Relaxed structures: Ti2Au3

Films of Ti2Au3 with (100) faces were cut to different thicknesses. Each has the bulk's composition, and bare surfaces. The in-plane lattice was held at the bulk's, and all atoms relaxed.

The (100) surface of Ti2Au3 (P4/nmm), 6.7 Å film, spin-polarized, relaxed in PBEsol:
20
Lattice="3.3692 0 0 0 14.4874 0 0 0 18.0539" pbc="T T F"
Au 1.685 3.753 6.51
Au 1.685 6.509 6.501
Ti 1.685 9.4 6.625
Au 1.685 12.449 6.597
Ti 1.685 0.708 6.684
Au 0 2.174 8.062
Ti 0 5.113 8.076
Au 0 7.98 8.165
Au 0 10.796 8.189
Ti 0 13.638 8.248
Ti 1.685 0.85 9.805
Au 1.685 3.691 9.865
Au 1.685 6.507 9.889
Ti 1.685 9.374 9.978
Au 1.685 12.313 9.991
Ti 0 5.088 11.429
Ti 0 13.779 11.37
Au 0 2.038 11.457
Au 0 10.734 11.544
Au 0 7.979 11.553

The (100) surface of Ti2Au3 (P4/nmm), 8.4 Å film, spin-polarized, relaxed in PBEsol:
25
Lattice="3.3692 0 0 0 14.4874 0 0 0 19.7385" pbc="T T F"
Au 1.685 3.702 6.521
Au 1.685 6.47 6.489
Ti 1.685 9.362 6.633
Au 1.685 12.491 6.573
Ti 1.685 0.742 6.701
Au 0 2.175 8.139
Ti 0 5.091 8.071
Au 0 10.807 8.127
Au 0 7.943 8.157
Ti 0 13.676 8.236
Ti 1.685 0.844 9.869
Au 1.685 3.72 9.869
Au 1.685 6.464 9.869
Ti 1.685 9.371 9.869
Au 1.685 12.308 9.869
Ti 0 13.676 11.502
Au 0 2.175 11.6
Au 0 7.943 11.582
Au 0 10.807 11.611
Ti 0 5.091 11.668
Ti 1.685 0.742 13.038
Ti 1.685 9.362 13.105
Au 1.685 3.702 13.218
Au 1.685 6.47 13.249
Au 1.685 12.491 13.166

The (100) surface of Ti2Au3 (P4/nmm), 10.1 Å film, spin-polarized, relaxed in PBEsol:
30
Lattice="3.3692 0 0 0 14.4874 0 0 0 21.4231" pbc="T T F"
Au 1.685 3.68 6.542
Au 1.685 6.428 6.481
Au 1.685 12.564 6.553
Ti 1.685 0.788 6.723
Ti 1.685 9.351 6.723
Ti 0 5.076 8.094
Au 0 7.889 8.147
Au 0 10.87 8.096
Au 0 2.185 8.2
Ti 0 13.694 8.25
Ti 1.685 9.382 9.749
Ti 1.685 0.825 9.89
Au 1.685 3.736 9.904
Au 1.685 6.473 9.901
Au 1.685 12.325 9.896
Au 0 2.162 11.528
Au 0 8.015 11.522
Au 0 10.751 11.519
Ti 0 13.663 11.533
Ti 0 5.105 11.674
Ti 1.685 0.794 13.173
Au 1.685 12.302 13.223
Au 1.685 3.617 13.327
Au 1.685 6.599 13.277
Ti 1.685 9.411 13.329
Ti 0 5.136 14.7
Ti 0 13.7 14.7
Au 0 1.923 14.87
Au 0 8.059 14.942
Au 0 10.808 14.881

The (100) surface of Ti2Au3 (P4/nmm), 11.8 Å film, spin-polarized, relaxed in PBEsol:
35
Lattice="3.3692 0 0 0 14.4874 0 0 0 23.1077" pbc="T T F"
Au 1.685 3.675 6.512
Au 1.685 6.44 6.46
Au 1.685 12.519 6.598
Ti 1.685 0.749 6.727
Ti 1.685 9.384 6.692
Ti 0 5.081 8.047
Au 0 7.91 8.125
Au 0 2.175 8.167
Au 0 10.849 8.157
Ti 0 13.677 8.284
Ti 1.685 9.362 9.785
Ti 1.685 0.837 9.9
Au 1.685 3.726 9.866
Au 1.685 6.485 9.871
Au 1.685 12.322 9.948
Au 0 2.19 11.554
Ti 0 5.097 11.554
Au 0 7.972 11.554
Au 0 10.72 11.554
Ti 0 13.704 11.554
Ti 1.685 0.837 13.207
Au 1.685 3.726 13.242
Au 1.685 6.485 13.237
Au 1.685 12.322 13.16
Ti 1.685 9.362 13.322
Ti 0 13.677 14.823
Au 0 2.175 14.941
Au 0 7.91 14.982
Au 0 10.849 14.95
Ti 0 5.081 15.061
Ti 1.685 0.749 16.381
Ti 1.685 9.384 16.416
Au 1.685 12.519 16.509
Au 1.685 3.675 16.596
Au 1.685 6.44 16.647
